Relaxed point defects in ZrO2 (Pca21)

Each is one defect in a periodic cell, named by the atoms that it adds and removes. Nearby atoms may have rearranged, and its site needn't be the most stable one. Unless it was free, the lattice is the bulk crystal's, which may come from another functional.

One interstitial Li atom (LiO48Zr24, net moment 1 μB), relaxed in r2SCAN with the lattice free:
73
Lattice="5.3031 -5.0798 -5.105 5.3128 -5.0817 5.1168 -21.2379 5.0744 -0.0209" pbc="T T T"
O 4.097 -4.953 -3.827
O -14.515 -0.187 -3.841
O -4.594 -2.899 -3.275
O 0.7 -2.889 -3.295
O -1.936 -2.191 -3.307
O -7.247 -2.206 -3.233
Zr 5.136 -6.3 -2.557
Zr 2.454 -3.942 -2.555
Zr -10.782 -1.211 -2.574
Zr -13.41 1.061 -2.582
Zr -2.795 -3.858 -2.55
Zr -5.456 -1.197 -2.546
O -4.1 -5.325 -1.304
O 1.202 -5.289 -1.273
O -1.471 -4.957 -1.267
O 3.868 -4.901 -1.274
O -14.702 -0.2 -1.298
O -9.404 -0.19 -1.287
O -4.092 -0.189 -1.275
O -12.05 0.157 -1.268
O -6.739 0.2 -1.286
O -6.735 -4.764 -1.177
O 7.212 -7.962 -0.764
O 1.9 -2.894 -0.769
O -11.347 -2.215 -0.783
O -0.741 -2.236 -0.761
O -13.965 2.224 -0.812
O 4.587 -7.289 -0.734
O -8.707 -2.856 -0.727
O -3.369 -2.894 -0.742
O -5.988 -2.168 -0.704
O -16.688 2.854 -0.676
Zr -7.771 -1.18 -0.061
Zr 2.822 -6.271 -0.002
Zr -5.123 -3.916 -0.019
Zr 0.156 -3.909 -0.006
Zr -13.131 -1.221 -0.044
Zr -2.485 -1.191 -0.012
Zr -15.747 1.16 -0.023
Zr -10.436 1.157 0.022
Zr -5.15 1.178 -0.001
Zr -18.448 3.88 -0.033
Zr -2.473 -6.302 0.081
Zr -10.478 -3.841 0.06
O -3.864 -5.261 1.281
O 1.449 -5.273 1.28
O -6.514 -4.926 1.301
O -1.201 -4.917 1.293
O 4.108 -4.895 1.282
O -14.506 -0.219 1.264
O -9.088 -0.167 1.263
O -3.864 -0.205 1.277
O -11.904 0.181 1.289
O -6.49 0.155 1.289
O -12.564 -2.36 1.646
O -4.59 -2.896 1.825
O 0.717 -2.886 1.787
O -7.244 -2.246 1.822
O -1.936 -2.224 1.814
O -15.18 2.204 1.758
O -17.877 2.87 1.829
O -9.886 -2.836 1.881
Zr 5.155 -6.263 2.568
Zr -2.823 -3.893 2.558
Zr 2.498 -3.902 2.551
Li -8.683 -1.503 2.575
Zr -5.463 -1.223 2.562
Zr -13.471 1.159 2.57
Zr -11.101 -1.206 2.658
O 3.855 -4.908 3.844
O -14.753 -0.143 3.84
O -3.366 -2.887 4.38
O -6 -2.236 4.412
